Relaxed structures: P63/mmc Zn(0001) on I4/mcm Ta5Ge3(110)

12 cells of Zn(0001) on 2 of Ta5Ge3(110), with [11-20] along [001]; the film is strained by +4.4% and −2.2% in the plane and −2.7% along its normal. The learned potential PET-MAD placed the film on the substrate, for up to three pairs of terminations. DFT then relaxed up to 6 Å on each side of the interface, with the rest of the substrate held and the rest of the film rigid, and the same atoms of each slab alone.

The interface (Ge24Ta40Zn60), relaxed in r2SCAN+rVV10:
124
Lattice="5.142 0 0 0 14.2526 0 0 0 38.4" pbc="T T F"
Ge 1.289 0 6.935
Ge 3.861 0.001 6.936
Ge 1.29 7.127 6.936
Ge 3.86 7.126 6.935
Ta 0.005 2.115 8.041
Ta 0.006 5.01 8.043
Ta 2.576 9.242 8.041
Ta 2.578 12.136 8.043
Ge 2.578 3.561 8.063
Ge 0.007 10.687 8.063
Ta 2.574 1.079 9.12
Ta 2.577 6.042 9.118
Ta 0.003 8.205 9.12
Ta 0.006 13.169 9.118
Ge 5.135 1.186 10.515
Ta 1.29 3.561 10.513
Ta 3.849 3.564 10.515
Ge 5.138 5.941 10.518
Ge 2.564 8.312 10.515
Ta 1.278 10.69 10.515
Ta 3.861 10.687 10.513
Ge 2.567 13.068 10.518
Ta 2.57 1.058 11.968
Ta 2.572 6.069 11.967
Ta 5.141 8.185 11.968
Ta 0.001 13.195 11.967
Ge 2.571 3.563 12.895
Ge 0 10.69 12.895
Ta 0 2.123 13.025
Ta 0 5.003 13.025
Ta 2.571 9.249 13.025
Ta 2.571 12.13 13.025
Ge 1.286 0 14.083
Ge 3.857 0 14.083
Ge 1.286 7.126 14.083
Ge 3.857 7.126 14.083
Ta 2.572 2.115 15.129
Ta 2.574 5.011 15.15
Ta 5.14 9.241 15.13
Ta 5.139 12.137 15.149
Ge 0.005 3.557 15.252
Ge 2.562 10.683 15.253
Ta 5.135 1.047 16.226
Ta 0.016 6.059 16.228
Ta 2.578 8.173 16.226
Ta 2.554 13.184 16.228
Ge 2.555 1.189 17.621
Ta 3.866 3.548 17.609
Ta 1.297 3.573 17.605
Ge 0.013 8.315 17.624
Ta 1.272 10.699 17.607
Ta 3.844 10.675 17.608
Ge 2.615 5.918 17.694
Ge 5.094 13.044 17.693
Ta 5.119 1.009 19.12
Ta 0.082 6.138 19.149
Ta 2.592 8.137 19.122
Ta 2.485 13.267 19.149
Ge 0.03 3.565 19.937
Ge 2.54 10.694 19.937
Ta 2.579 2.148 20.043
Ta 5.132 9.275 20.046
Ta 2.627 4.958 20.19
Ta 5.084 12.087 20.189
Zn 3.78 0.058 21.332
Zn 3.931 7.181 21.335
Zn 1.216 0.213 21.453
Zn 1.351 7.332 21.452
Zn 0.124 5.122 21.943
Zn 2.44 12.253 21.942
Zn 4.612 2.295 22.075
Zn 3.075 9.412 22.069
Zn 2.043 3.11 22.488
Zn 0.503 10.243 22.492
Zn 2.662 5.582 22.821
Zn 5.046 12.715 22.82
Zn 0.597 6.724 24.151
Zn 1.955 13.846 24.162
Zn 0.638 1.931 24.421
Zn 4.457 4.318 24.426
Zn 1.913 9.059 24.423
Zn 3.237 11.441 24.417
Zn 3.198 1.953 24.593
Zn 4.495 9.078 24.593
Zn 1.875 4.327 24.838
Zn 3.226 6.838 24.842
Zn 0.676 11.451 24.84
Zn 4.466 13.962 24.843
Zn 1.918 1.236 26.95
Zn 4.489 1.236 26.95
Zn 0.633 3.612 26.95
Zn 3.204 3.612 26.95
Zn 1.918 5.987 26.95
Zn 4.489 5.987 26.95
Zn 0.633 8.363 26.95
Zn 3.204 8.363 26.95
Zn 1.918 10.738 26.95
Zn 4.489 10.738 26.95
Zn 0.633 13.114 26.95
Zn 3.204 13.114 26.95
Zn 0.631 1.991 29.205
Zn 3.202 1.991 29.205
Zn 1.917 4.366 29.205
Zn 4.488 4.366 29.205
Zn 0.631 6.742 29.205
Zn 3.202 6.742 29.205
Zn 1.917 9.117 29.205
Zn 4.488 9.117 29.205
Zn 0.631 11.493 29.205
Zn 3.202 11.493 29.205
Zn 1.917 13.868 29.205
Zn 4.488 13.868 29.205
Zn 1.915 1.23 31.548
Zn 4.486 1.23 31.548
Zn 0.63 3.605 31.548
Zn 3.201 3.605 31.548
Zn 1.915 5.981 31.548
Zn 4.486 5.981 31.548
Zn 0.63 8.356 31.548
Zn 3.201 8.356 31.548
Zn 1.915 10.732 31.548
Zn 4.486 10.732 31.548
Zn 0.63 13.107 31.548
Zn 3.201 13.107 31.548

The strained slab of P63/mmc Zn(0001) alone (Zn60), relaxed in r2SCAN+rVV10:
60
Lattice="5.142 0 0 0 14.2526 0 0 0 22.4" pbc="T T F"
Zn 1.917 1.137 6.522
Zn 4.488 1.137 6.522
Zn 0.631 3.513 6.522
Zn 3.202 3.513 6.522
Zn 1.917 5.888 6.522
Zn 4.488 5.888 6.522
Zn 0.631 8.263 6.522
Zn 3.202 8.263 6.522
Zn 1.917 10.639 6.522
Zn 4.488 10.639 6.522
Zn 0.631 13.014 6.522
Zn 3.202 13.014 6.522
Zn 0.631 1.912 8.881
Zn 3.202 1.912 8.881
Zn 1.917 4.287 8.881
Zn 4.488 4.287 8.881
Zn 0.631 6.663 8.881
Zn 3.202 6.663 8.881
Zn 1.917 9.038 8.881
Zn 4.488 9.038 8.881
Zn 0.631 11.414 8.881
Zn 3.202 11.414 8.881
Zn 1.917 13.789 8.881
Zn 4.488 13.789 8.881
Zn 1.918 1.148 11.198
Zn 4.489 1.148 11.198
Zn 0.632 3.523 11.198
Zn 3.203 3.523 11.198
Zn 1.918 5.899 11.198
Zn 4.489 5.899 11.198
Zn 0.632 8.274 11.198
Zn 3.203 8.274 11.198
Zn 1.918 10.649 11.198
Zn 4.489 10.649 11.198
Zn 0.632 13.025 11.198
Zn 3.203 13.025 11.198
Zn 0.631 1.902 13.453
Zn 3.202 1.902 13.453
Zn 1.917 4.277 13.453
Zn 4.487 4.277 13.453
Zn 0.631 6.653 13.453
Zn 3.202 6.653 13.453
Zn 1.917 9.028 13.453
Zn 4.487 9.028 13.453
Zn 0.631 11.404 13.453
Zn 3.202 11.404 13.453
Zn 1.917 13.779 13.453
Zn 4.487 13.779 13.453
Zn 1.915 1.141 15.796
Zn 4.486 1.141 15.796
Zn 0.629 3.517 15.796
Zn 3.2 3.517 15.796
Zn 1.915 5.892 15.796
Zn 4.486 5.892 15.796
Zn 0.629 8.267 15.796
Zn 3.2 8.267 15.796
Zn 1.915 10.643 15.796
Zn 4.486 10.643 15.796
Zn 0.629 13.018 15.796
Zn 3.2 13.018 15.796

The interface (Ge24Ta40Zn60), relaxed in r2SCAN+rVV10:
124
Lattice="5.142 0 0 0 14.2526 0 0 0 38.4" pbc="T T F"
Ge 3.856 7.122 6.849
Ge 1.285 14.249 6.849
Ge 2.581 3.562 7.827
Ge 0.01 10.688 7.827
Ta 0.009 2.112 7.872
Ta 0.001 5.012 7.878
Ta 2.58 9.238 7.872
Ta 2.572 12.139 7.878
Ta 2.672 1.049 8.873
Ta 2.482 6.075 8.871
Ta 0.101 8.175 8.873
Ta 5.053 13.202 8.871
Ge 0.025 1.183 10.318
Ta 1.29 3.572 10.273
Ta 3.855 3.551 10.279
Ge 5.112 5.943 10.319
Ge 2.596 8.31 10.318
Ta 1.284 10.678 10.279
Ta 3.861 10.698 10.273
Ge 2.541 13.07 10.319
Ta 2.575 1.065 11.733
Ta 2.568 6.062 11.733
Ta 0.004 8.191 11.733
Ta 5.139 13.188 11.733
Ge 2.571 3.563 12.671
Ge 0 10.69 12.671
Ta 0 2.123 12.801
Ta 0 5.003 12.801
Ta 2.571 9.249 12.801
Ta 2.571 12.13 12.801
Ge 1.286 0 13.859
Ge 3.857 0 13.859
Ge 1.286 7.126 13.859
Ge 3.857 7.126 13.859
Ta 2.571 2.123 14.917
Ta 2.571 5.003 14.917
Ta 0 9.249 14.917
Ta 0 12.13 14.917
Ge 0 3.563 15.047
Ge 2.571 10.69 15.047
Ta 0.003 1.05 15.995
Ta 5.137 6.079 15.982
Ta 2.577 8.185 15.994
Ta 2.565 13.204 15.996
Ta 1.285 3.561 17.397
Ta 3.858 3.573 17.396
Ge 2.555 5.935 17.428
Ta 1.283 10.693 17.408
Ta 3.852 10.68 17.412
Ge 2.59 1.211 17.45
Ge 0.013 8.331 17.464
Ge 5.121 13.051 17.452
Ta 5.111 6.051 18.794
Ta 2.53 13.222 18.838
Ta 0.035 1.052 18.854
Ta 2.599 8.176 18.861
Ge 5.139 3.562 19.805
Ge 2.567 10.759 19.782
Ta 2.56 4.948 19.892
Ta 2.58 2.161 19.953
Ta 5.14 9.269 20.002
Ta 5.121 12.106 19.956
Ge 1.224 6.98 20.909
Ge 3.844 14.24 20.939
Zn 3.932 6.922 21.028
Zn 1.328 14.207 21.059
Zn 2.629 8.903 21.599
Zn 1.294 3.688 22.137
Zn 3.876 3.797 22.14
Zn 1.325 10.924 22.191
Zn 3.971 10.794 22.307
Zn 0.034 1.499 22.671
Zn 2.592 1.489 22.721
Zn 0.041 8.44 22.719
Zn 5.116 12.961 22.745
Zn 2.487 5.889 22.761
Zn 0.051 4.845 24.139
Zn 2.525 9.569 24.227
Zn 3.855 7.164 24.667
Zn 3.813 11.907 24.745
Zn 3.884 2.379 24.804
Zn 1.277 7.179 24.771
Zn 1.295 11.904 24.773
Zn 2.569 14.207 24.826
Zn 1.302 2.389 24.85
Zn 2.619 4.672 24.886
Zn 5.105 9.62 24.907
Zn 0.002 14.247 24.904
Zn 0.003 1.596 27.067
Zn 2.574 1.596 27.067
Zn 1.289 3.972 27.067
Zn 3.86 3.972 27.067
Zn 0.003 6.347 27.067
Zn 2.574 6.347 27.067
Zn 1.289 8.723 27.067
Zn 3.86 8.723 27.067
Zn 0.003 11.098 27.067
Zn 2.574 11.098 27.067
Zn 1.289 13.473 27.067
Zn 3.86 13.473 27.067
Zn 1.287 2.351 29.323
Zn 3.858 2.351 29.323
Zn 0.002 4.726 29.323
Zn 2.573 4.726 29.323
Zn 1.287 7.101 29.323
Zn 3.858 7.101 29.323
Zn 0.002 9.477 29.323
Zn 2.573 9.477 29.323
Zn 1.287 11.852 29.323
Zn 3.858 11.852 29.323
Zn 0.002 14.228 29.323
Zn 2.573 14.228 29.323
Zn 0 1.59 31.665
Zn 2.571 1.59 31.665
Zn 1.286 3.965 31.665
Zn 3.857 3.965 31.665
Zn 0 6.34 31.665
Zn 2.571 6.34 31.665
Zn 1.286 8.716 31.665
Zn 3.857 8.716 31.665
Zn 0 11.091 31.665
Zn 2.571 11.091 31.665
Zn 1.286 13.467 31.665
Zn 3.857 13.467 31.665

The interface (Ge24Ta40Zn60), relaxed in r2SCAN+rVV10:
124
Lattice="5.142 0 0 0 14.2526 0 0 0 38.4" pbc="T T F"
Ge 2.578 3.557 7.137
Ge 0.007 10.683 7.137
Ta 5.141 2.169 7.296
Ta 0.001 4.955 7.3
Ta 2.57 9.296 7.296
Ta 2.572 12.082 7.3
Ta 2.571 1.031 8.209
Ta 2.575 6.093 8.209
Ta 0 8.158 8.209
Ta 0.004 13.22 8.209
Ta 1.287 3.562 9.608
Ta 3.852 3.564 9.612
Ta 1.281 10.69 9.612
Ta 3.858 10.688 9.608
Ge 5.135 1.177 9.681
Ge 5.137 5.951 9.683
Ge 2.564 8.303 9.681
Ge 2.567 13.077 9.683
Ta 2.569 1.071 11.074
Ta 2.571 6.059 11.073
Ta 5.14 8.198 11.074
Ta 0 13.186 11.073
Ge 2.566 3.566 12.013
Ge 5.137 10.693 12.013
Ta 0 2.123 12.153
Ta 0 5.003 12.153
Ta 2.571 9.249 12.153
Ta 2.571 12.13 12.153
Ge 1.286 0 13.211
Ge 3.857 0 13.211
Ge 1.286 7.126 13.211
Ge 3.857 7.126 13.211
Ta 2.571 2.123 14.269
Ta 2.571 5.003 14.269
Ta 0 9.249 14.269
Ta 0 12.13 14.269
Ge 0 3.563 14.399
Ge 2.571 10.69 14.399
Ta 0 1.055 15.327
Ta 0 6.079 15.336
Ta 2.571 8.186 15.348
Ta 2.571 13.195 15.337
Ge 2.571 1.2 16.775
Ta 1.285 3.566 16.753
Ta 3.857 3.566 16.753
Ge 2.571 5.932 16.786
Ge 0 8.335 16.824
Ta 1.287 10.691 16.776
Ta 3.855 10.691 16.776
Ge 0 13.054 16.797
Ta 0 1.071 18.177
Ta 0.001 6.061 18.194
Ta 2.571 8.19 18.183
Ta 2.57 13.182 18.157
Ge 0.001 3.565 19.167
Ge 2.571 10.687 19.192
Ta 2.572 2.15 19.255
Ta 2.573 4.973 19.265
Ta 5.141 12.123 19.308
Ta 0 9.261 19.374
Ge 1.284 0.03 20.25
Ge 3.857 0.029 20.249
Ge 1.282 7.085 20.297
Ge 3.86 7.086 20.296
Zn 1.288 3.534 21.509
Zn 3.866 3.535 21.509
Zn 0.006 10.794 21.814
Zn 2.577 10.798 21.869
Zn 2.58 1.366 22.217
Zn 2.58 5.747 22.198
Zn 1.298 8.62 22.268
Zn 3.854 8.62 22.268
Zn 0.009 1.366 22.388
Zn 0.009 5.607 22.409
Zn 1.292 12.956 22.366
Zn 3.861 12.956 22.365
Zn 2.578 4.215 24.392
Zn 1.306 1.906 24.532
Zn 3.852 1.906 24.532
Zn 1.297 6.608 24.475
Zn 3.859 6.608 24.474
Zn 0.006 8.965 24.509
Zn 2.577 8.994 24.519
Zn 1.291 11.302 24.478
Zn 3.863 11.302 24.478
Zn 0.006 13.753 24.52
Zn 2.577 13.754 24.538
Zn 0.007 4.19 24.579
Zn 0.006 1.061 26.788
Zn 2.578 1.061 26.788
Zn 1.292 3.437 26.788
Zn 3.863 3.437 26.788
Zn 0.006 5.812 26.788
Zn 2.578 5.812 26.788
Zn 1.292 8.188 26.788
Zn 3.863 8.188 26.788
Zn 0.006 10.563 26.788
Zn 2.578 10.563 26.788
Zn 1.292 12.939 26.788
Zn 3.863 12.939 26.788
Zn 1.291 1.816 29.044
Zn 3.862 1.816 29.044
Zn 0.005 4.191 29.044
Zn 2.576 4.191 29.044
Zn 1.291 6.567 29.044
Zn 3.862 6.567 29.044
Zn 0.005 8.942 29.044
Zn 2.576 8.942 29.044
Zn 1.291 11.318 29.044
Zn 3.862 11.318 29.044
Zn 0.005 13.693 29.044
Zn 2.576 13.693 29.044
Zn 0.004 1.055 31.387
Zn 2.575 1.055 31.387
Zn 1.289 3.43 31.387
Zn 3.86 3.43 31.387
Zn 0.004 5.806 31.387
Zn 2.575 5.806 31.387
Zn 1.289 8.181 31.387
Zn 3.86 8.181 31.387
Zn 0.004 10.557 31.387
Zn 2.575 10.557 31.387
Zn 1.289 12.932 31.387
Zn 3.86 12.932 31.387
